Relaxed structures from a DFT study of Ta(CH3)3(NH3)Cl2 adsorbed on N-terminated ε-TaN(10-11)

They can include metastable forms and reference structures, such as a clean host or a free molecule. Learned potentials proposed many of the starting structures, and made any amorphous part.

A slab (C3Cl2H12N49Ta49), relaxed in rev-vdW-DF2 with the first 56 atoms held:
115
Lattice="10.7408 0 0 0 10.4199 0 0 0 27.5" pbc="T T F"
N 3.712 1.023 6
N 9.083 3.628 6
N 3.712 6.233 6
N 9.083 8.838 6
Ta 5.541 0 6.553
Ta 0.17 2.605 6.553
Ta 5.541 5.21 6.553
Ta 0.17 7.815 6.553
Ta 2.224 0 6.961
N 7.594 0.559 6.961
Ta 7.594 2.605 6.961
N 2.224 3.164 6.961
Ta 2.224 5.21 6.961
N 7.594 5.769 6.961
Ta 7.594 7.815 6.961
N 2.224 8.374 6.961
Ta 9.648 0 7.369
Ta 4.277 2.605 7.369
Ta 9.648 5.21 7.369
Ta 4.277 7.815 7.369
N 0.735 1.023 7.922
N 6.106 3.628 7.922
N 0.735 6.233 7.922
N 6.106 8.838 7.922
N 5.292 1.023 8.447
N 10.662 3.628 8.447
N 5.292 6.233 8.447
N 10.662 8.838 8.447
Ta 7.12 0 9
Ta 1.75 2.605 9
Ta 7.12 5.21 9
Ta 1.75 7.815 9
Ta 3.803 0 9.408
N 9.174 0.559 9.408
Ta 9.174 2.605 9.408
N 3.803 3.164 9.408
Ta 3.803 5.21 9.408
N 9.174 5.769 9.408
Ta 9.174 7.815 9.408
N 3.803 8.374 9.408
Ta 0.486 0 9.816
Ta 5.857 2.605 9.816
Ta 0.486 5.21 9.816
Ta 5.857 7.815 9.816
N 2.315 1.023 10.369
N 7.685 3.628 10.369
N 2.315 6.233 10.369
N 7.685 8.838 10.369
N 6.872 1.023 10.894
N 1.501 3.628 10.894
N 6.872 6.233 10.894
N 1.501 8.838 10.894
Ta 8.7 0 11.447
Ta 3.33 2.605 11.447
Ta 8.7 5.21 11.447
Ta 3.33 7.815 11.447
Ta 0.022 2.594 11.847
Ta 0.014 7.81 11.831
N 5.379 8.378 11.836
N 0.02 0.553 11.851
N 5.384 3.162 11.855
Ta 5.389 5.206 11.865
N 0.013 5.774 11.855
Ta 5.384 10.412 11.851
Ta 2.079 0.002 12.281
Ta 7.443 2.608 12.257
Ta 2.074 5.206 12.263
Ta 7.431 7.804 12.266
N 3.899 1.02 12.816
N 9.273 3.627 12.782
N 3.894 6.235 12.808
N 9.278 8.833 12.786
N 8.435 1.012 13.326
N 8.399 6.193 13.347
N 3.058 3.593 13.368
N 3.002 8.79 13.378
Ta 5.01 2.589 13.917
Ta 10.336 5.237 13.914
Ta 4.936 7.838 13.894
Ta 10.377 10.418 13.938
Ta 1.469 2.604 14.25
Ta 6.898 10.409 14.226
N 1.632 0.608 14.298
N 7.008 3.216 14.31
Ta 6.834 5.227 14.295
N 1.614 5.764 14.269
N 6.999 8.394 14.306
Ta 1.603 7.743 14.521
Ta 9.09 2.648 14.589
Ta 9.111 7.857 14.59
Ta 3.684 5.217 14.667
Ta 3.733 10.376 14.695
N 5.43 0.952 15.121
N 10.73 3.589 15.156
N 5.348 6.293 15.216
N 10.696 8.822 15.164
H 6.719 8.339 16.512
H 2.198 4.794 16.678
H 0.954 6.62 16.731
H 3.918 4.202 16.791
Ta 4.152 7.333 16.76
C 1.657 7.473 16.782
C 3.247 5.088 16.885
Cl 3.282 9.928 17.031
H 1.14 8.347 17.193
N 5.994 8.588 17.198
H 5.839 9.602 17.151
H 2.304 7.177 17.656
H 3.297 5.305 17.96
Cl 5.91 5.857 17.956
H 6.338 8.326 18.128
C 3.796 7.676 18.998
H 2.942 8.324 19.256
H 4.694 8.142 19.435
H 3.67 6.722 19.534

A slab (C3Cl2H12N49Ta49), relaxed in rev-vdW-DF2 with the first 56 atoms held:
115
Lattice="10.7408 0 0 0 10.4199 0 0 0 27.5" pbc="T T F"
N 3.712 1.023 6
N 9.083 3.628 6
N 3.712 6.233 6
N 9.083 8.838 6
Ta 5.541 0 6.553
Ta 0.17 2.605 6.553
Ta 5.541 5.21 6.553
Ta 0.17 7.815 6.553
Ta 2.224 0 6.961
N 7.594 0.559 6.961
Ta 7.594 2.605 6.961
N 2.224 3.164 6.961
Ta 2.224 5.21 6.961
N 7.594 5.769 6.961
Ta 7.594 7.815 6.961
N 2.224 8.374 6.961
Ta 9.648 0 7.369
Ta 4.277 2.605 7.369
Ta 9.648 5.21 7.369
Ta 4.277 7.815 7.369
N 0.735 1.023 7.922
N 6.106 3.628 7.922
N 0.735 6.233 7.922
N 6.106 8.838 7.922
N 5.292 1.023 8.447
N 10.662 3.628 8.447
N 5.292 6.233 8.447
N 10.662 8.838 8.447
Ta 7.12 0 9
Ta 1.75 2.605 9
Ta 7.12 5.21 9
Ta 1.75 7.815 9
Ta 3.803 0 9.408
N 9.174 0.559 9.408
Ta 9.174 2.605 9.408
N 3.803 3.164 9.408
Ta 3.803 5.21 9.408
N 9.174 5.769 9.408
Ta 9.174 7.815 9.408
N 3.803 8.374 9.408
Ta 0.486 0 9.816
Ta 5.857 2.605 9.816
Ta 0.486 5.21 9.816
Ta 5.857 7.815 9.816
N 2.315 1.023 10.369
N 7.685 3.628 10.369
N 2.315 6.233 10.369
N 7.685 8.838 10.369
N 6.872 1.023 10.894
N 1.501 3.628 10.894
N 6.872 6.233 10.894
N 1.501 8.838 10.894
Ta 8.7 0 11.447
Ta 3.33 2.605 11.447
Ta 8.7 5.21 11.447
Ta 3.33 7.815 11.447
Ta 0.011 2.602 11.829
N 5.378 3.17 11.838
Ta 0.024 7.803 11.849
Ta 5.384 0 11.865
N 0.014 0.567 11.856
Ta 5.383 5.203 11.853
N 0.02 5.762 11.852
N 5.384 8.374 11.853
Ta 7.431 2.595 12.255
Ta 2.08 5.212 12.287
Ta 7.444 7.817 12.256
Ta 2.074 10.418 12.265
N 3.896 1.032 12.807
N 9.274 3.621 12.785
N 3.898 6.231 12.819
N 9.277 8.838 12.783
N 8.408 0.985 13.338
N 8.427 6.216 13.33
N 3.005 3.582 13.383
N 3.056 8.804 13.362
Ta 10.339 0.027 13.919
Ta 4.943 2.628 13.905
Ta 10.37 5.207 13.94
Ta 5.009 7.806 13.912
Ta 6.895 5.19 14.242
Ta 6.841 0.022 14.277
N 1.618 0.568 14.276
N 6.988 3.177 14.262
N 1.635 5.817 14.311
Ta 1.473 7.816 14.26
N 7.013 8.434 14.305
Ta 1.587 2.549 14.524
Ta 9.075 2.651 14.6
Ta 9.092 7.857 14.585
Ta 3.742 5.165 14.708
Ta 3.689 10.416 14.655
N 5.424 6.182 15.106
N 10.664 3.617 15.162
N 10.728 8.798 15.156
N 5.364 1.062 15.262
H 7.003 2.896 16.722
H 0.967 1.529 16.793
Ta 4.275 2.245 16.788
C 1.654 2.399 16.765
H 6.138 4.449 16.867
Cl 3.198 10.187 17.039
Cl 3.409 4.751 17.074
H 1.149 3.283 17.171
C 6.148 3.405 17.213
H 6.675 0.87 17.38
H 2.363 2.134 17.595
N 5.786 0.884 17.893
H 5.447 10.338 17.963
H 6.352 3.438 18.297
H 5.957 1.233 18.84
C 3.833 2.436 19.037
H 2.986 3.083 19.306
H 3.634 1.446 19.483
H 4.719 2.862 19.537

A slab (C3Cl2H12N49Ta49), relaxed in rev-vdW-DF2 with the first 56 atoms held:
115
Lattice="10.7408 0 0 0 10.4199 0 0 0 27.5" pbc="T T F"
N 3.712 1.023 6
N 9.083 3.628 6
N 3.712 6.233 6
N 9.083 8.838 6
Ta 5.541 0 6.553
Ta 0.17 2.605 6.553
Ta 5.541 5.21 6.553
Ta 0.17 7.815 6.553
Ta 2.224 0 6.961
N 7.594 0.559 6.961
Ta 7.594 2.605 6.961
N 2.224 3.164 6.961
Ta 2.224 5.21 6.961
N 7.594 5.769 6.961
Ta 7.594 7.815 6.961
N 2.224 8.374 6.961
Ta 9.648 0 7.369
Ta 4.277 2.605 7.369
Ta 9.648 5.21 7.369
Ta 4.277 7.815 7.369
N 0.735 1.023 7.922
N 6.106 3.628 7.922
N 0.735 6.233 7.922
N 6.106 8.838 7.922
N 5.292 1.023 8.447
N 10.662 3.628 8.447
N 5.292 6.233 8.447
N 10.662 8.838 8.447
Ta 7.12 0 9
Ta 1.75 2.605 9
Ta 7.12 5.21 9
Ta 1.75 7.815 9
Ta 3.803 0 9.408
N 9.174 0.559 9.408
Ta 9.174 2.605 9.408
N 3.803 3.164 9.408
Ta 3.803 5.21 9.408
N 9.174 5.769 9.408
Ta 9.174 7.815 9.408
N 3.803 8.374 9.408
Ta 0.486 0 9.816
Ta 5.857 2.605 9.816
Ta 0.486 5.21 9.816
Ta 5.857 7.815 9.816
N 2.315 1.023 10.369
N 7.685 3.628 10.369
N 2.315 6.233 10.369
N 7.685 8.838 10.369
N 6.872 1.023 10.894
N 1.501 3.628 10.894
N 6.872 6.233 10.894
N 1.501 8.838 10.894
Ta 8.7 0 11.447
Ta 3.33 2.605 11.447
Ta 8.7 5.21 11.447
Ta 3.33 7.815 11.447
N 0.018 0.545 11.846
Ta 0.005 2.593 11.837
N 5.386 8.382 11.836
Ta 5.38 0.01 11.861
N 5.383 3.157 11.88
Ta 5.4 5.192 11.859
N 0.012 5.754 11.864
Ta 0.034 7.793 11.856
Ta 7.433 2.595 12.29
Ta 2.059 5.219 12.257
Ta 7.443 7.809 12.266
Ta 2.074 10.415 12.267
N 3.889 1.055 12.804
N 9.256 3.619 12.801
N 3.909 6.239 12.771
N 9.283 8.819 12.787
N 8.444 0.979 13.314
N 3.015 3.624 13.346
N 8.387 6.183 13.344
N 3.088 8.82 13.366
Ta 10.341 5.19 13.936
Ta 5.005 7.802 13.897
Ta 10.355 10.399 13.916
Ta 4.876 2.635 13.957
Ta 6.894 0.002 14.241
Ta 1.459 2.568 14.192
N 1.604 0.578 14.274
N 1.616 5.819 14.299
Ta 1.507 7.826 14.316
N 7.031 8.41 14.319
N 6.968 3.116 14.357
Ta 6.916 5.174 14.41
Ta 3.668 5.29 14.606
Ta 9.096 7.821 14.586
Ta 9.087 2.515 14.675
Ta 3.745 10.415 14.653
N 0.045 3.561 15.114
N 5.35 6.225 15.136
N 10.705 8.788 15.174
N 5.396 1.033 15.317
C 3.836 3.632 16.126
H 2.749 3.979 16.142
Ta 6.682 2.287 16.329
H 7.593 5.404 16.542
H 3.731 2.627 16.552
Cl 2.848 9.207 16.556
H 9.736 1.68 16.784
H 4.362 4.23 16.887
C 6.892 4.589 16.886
C 8.937 2.427 17.002
H 6.394 9.925 17.121
H 8.037 10.185 17.109
H 9.408 3.388 17.247
H 6.016 5.09 17.312
N 7.132 0.182 17.357
H 7.485 4.22 17.741
H 8.486 2.06 17.94
H 7.079 0.307 18.377
Cl 5.601 2.305 18.531

A slab (C3Cl2H12N49Ta49), relaxed in rev-vdW-DF2 with the first 56 atoms held:
115
Lattice="10.7408 0 0 0 10.4199 0 0 0 27.5" pbc="T T F"
N 3.712 1.023 6
N 9.083 3.628 6
N 3.712 6.233 6
N 9.083 8.838 6
Ta 5.541 0 6.553
Ta 0.17 2.605 6.553
Ta 5.541 5.21 6.553
Ta 0.17 7.815 6.553
Ta 2.224 0 6.961
N 7.594 0.559 6.961
Ta 7.594 2.605 6.961
N 2.224 3.164 6.961
Ta 2.224 5.21 6.961
N 7.594 5.769 6.961
Ta 7.594 7.815 6.961
N 2.224 8.374 6.961
Ta 9.648 0 7.369
Ta 4.277 2.605 7.369
Ta 9.648 5.21 7.369
Ta 4.277 7.815 7.369
N 0.735 1.023 7.922
N 6.106 3.628 7.922
N 0.735 6.233 7.922
N 6.106 8.838 7.922
N 5.292 1.023 8.447
N 10.662 3.628 8.447
N 5.292 6.233 8.447
N 10.662 8.838 8.447
Ta 7.12 0 9
Ta 1.75 2.605 9
Ta 7.12 5.21 9
Ta 1.75 7.815 9
Ta 3.803 0 9.408
N 9.174 0.559 9.408
Ta 9.174 2.605 9.408
N 3.803 3.164 9.408
Ta 3.803 5.21 9.408
N 9.174 5.769 9.408
Ta 9.174 7.815 9.408
N 3.803 8.374 9.408
Ta 0.486 0 9.816
Ta 5.857 2.605 9.816
Ta 0.486 5.21 9.816
Ta 5.857 7.815 9.816
N 2.315 1.023 10.369
N 7.685 3.628 10.369
N 2.315 6.233 10.369
N 7.685 8.838 10.369
N 6.872 1.023 10.894
N 1.501 3.628 10.894
N 6.872 6.233 10.894
N 1.501 8.838 10.894
Ta 8.7 0 11.447
Ta 3.33 2.605 11.447
Ta 8.7 5.21 11.447
Ta 3.33 7.815 11.447
N 0.018 0.549 11.848
Ta 0.016 2.595 11.843
N 5.393 3.172 11.835
Ta 0.023 7.797 11.846
N 5.383 8.38 11.842
Ta 5.385 0.005 11.857
Ta 5.389 5.207 11.867
N 0.015 5.757 11.859
Ta 7.451 2.594 12.278
Ta 2.076 5.218 12.268
Ta 7.438 7.807 12.266
Ta 2.076 10.413 12.268
N 3.884 1.032 12.785
N 9.265 3.619 12.801
N 3.895 6.244 12.806
N 9.273 8.821 12.792
N 8.441 0.983 13.326
N 8.389 6.183 13.346
N 3.05 3.62 13.362
N 3.071 8.82 13.403
Ta 4.929 2.632 13.865
Ta 10.353 5.195 13.934
Ta 5.011 7.804 13.901
Ta 10.359 10.405 13.913
Ta 1.48 2.582 14.231
N 1.597 5.832 14.246
Ta 6.905 0.007 14.272
N 1.602 0.583 14.275
N 6.982 3.13 14.337
Ta 1.463 7.812 14.253
N 7.014 8.402 14.324
Ta 6.864 5.183 14.357
Ta 9.082 7.827 14.596
Ta 3.699 0.052 14.688
Ta 9.079 2.534 14.689
Ta 3.702 5.215 14.706
N 0.038 3.572 15.104
N 5.36 6.232 15.133
N 5.393 1.06 15.209
N 10.712 8.775 15.159
Ta 6.546 2.38 16.326
H 9.658 1.903 16.791
C 8.832 2.648 16.944
Cl 2.852 4.853 16.906
H 7.408 5.25 16.931
Cl 3.076 9.816 16.882
H 9.272 3.631 17.165
C 6.643 4.479 17.168
H 5.699 4.999 17.371
H 7.872 0.04 17.471
H 4.091 3.108 17.527
C 6.914 0.559 17.635
H 6.106 10.231 17.566
H 4.245 1.45 17.65
N 4.754 2.341 17.735
H 8.383 2.27 17.872
H 7.017 4.073 18.138
H 6.934 0.892 18.695
H 5.025 2.436 18.72

A slab (C3Cl2H12N49Ta49), relaxed in rev-vdW-DF2 with the first 56 atoms held:
115
Lattice="10.7408 0 0 0 10.4199 0 0 0 27.5" pbc="T T F"
N 3.712 1.023 6
N 9.083 3.628 6
N 3.712 6.233 6
N 9.083 8.838 6
Ta 5.541 0 6.553
Ta 0.17 2.605 6.553
Ta 5.541 5.21 6.553
Ta 0.17 7.815 6.553
Ta 2.224 0 6.961
N 7.594 0.559 6.961
Ta 7.594 2.605 6.961
N 2.224 3.164 6.961
Ta 2.224 5.21 6.961
N 7.594 5.769 6.961
Ta 7.594 7.815 6.961
N 2.224 8.374 6.961
Ta 9.648 0 7.369
Ta 4.277 2.605 7.369
Ta 9.648 5.21 7.369
Ta 4.277 7.815 7.369
N 0.735 1.023 7.922
N 6.106 3.628 7.922
N 0.735 6.233 7.922
N 6.106 8.838 7.922
N 5.292 1.023 8.447
N 10.662 3.628 8.447
N 5.292 6.233 8.447
N 10.662 8.838 8.447
Ta 7.12 0 9
Ta 1.75 2.605 9
Ta 7.12 5.21 9
Ta 1.75 7.815 9
Ta 3.803 0 9.408
N 9.174 0.559 9.408
Ta 9.174 2.605 9.408
N 3.803 3.164 9.408
Ta 3.803 5.21 9.408
N 9.174 5.769 9.408
Ta 9.174 7.815 9.408
N 3.803 8.374 9.408
Ta 0.486 0 9.816
Ta 5.857 2.605 9.816
Ta 0.486 5.21 9.816
Ta 5.857 7.815 9.816
N 2.315 1.023 10.369
N 7.685 3.628 10.369
N 2.315 6.233 10.369
N 7.685 8.838 10.369
N 6.872 1.023 10.894
N 1.501 3.628 10.894
N 6.872 6.233 10.894
N 1.501 8.838 10.894
Ta 8.7 0 11.447
Ta 3.33 2.605 11.447
Ta 8.7 5.21 11.447
Ta 3.33 7.815 11.447
N 0.002 0.555 11.85
N 0.019 5.771 11.848
Ta 0.01 7.812 11.845
Ta 5.396 10.402 11.847
Ta 0.022 2.598 11.86
N 5.384 3.161 11.852
Ta 5.381 5.202 11.855
N 5.383 8.361 11.853
Ta 2.069 10.408 12.245
Ta 7.455 2.611 12.276
Ta 2.075 5.214 12.272
Ta 7.433 7.81 12.262
N 3.906 1.015 12.78
N 9.286 3.636 12.815
N 3.9 6.236 12.802
N 9.262 8.841 12.793
N 8.405 6.21 13.338
N 3.057 8.815 13.318
N 8.417 1.015 13.388
N 3.038 3.581 13.403
Ta 10.338 0.018 13.922
Ta 4.986 2.625 13.91
Ta 10.36 5.261 13.899
Ta 4.977 7.819 13.931
N 1.625 0.474 14.259
Ta 1.564 2.486 14.346
N 6.989 3.215 14.276
Ta 6.841 5.215 14.257
N 1.609 5.865 14.264
Ta 1.482 7.862 14.262
N 6.993 8.393 14.319
Ta 6.84 10.405 14.263
Ta 3.714 0.016 14.583
Ta 9.089 7.853 14.594
Ta 9.072 2.63 14.671
Ta 3.689 5.248 14.667
N 5.365 0.997 15.142
N 0.052 3.689 15.206
N 5.355 6.188 15.163
N 10.717 8.817 15.186
H 3.46 2.19 16.465
H 3.266 4.128 16.465
H 2.332 0.778 16.571
C 2.406 1.891 16.55
H 2.059 5.559 16.575
H 10.181 5.809 16.765
H 0.113 0.252 16.956
C 2.369 4.588 16.989
Cl 8.542 2.859 17.06
Ta 0.511 3.191 17.109
H 2.246 2.158 17.646
N 0.02 0.952 17.707
C 10.486 5.225 17.659
H 9.789 0.914 18.03
H 2.764 4.777 18.001
H 0.477 5.823 18.222
H 9.604 5.098 18.305
H 0.605 0.675 18.503
Cl 0.77 3.124 19.534
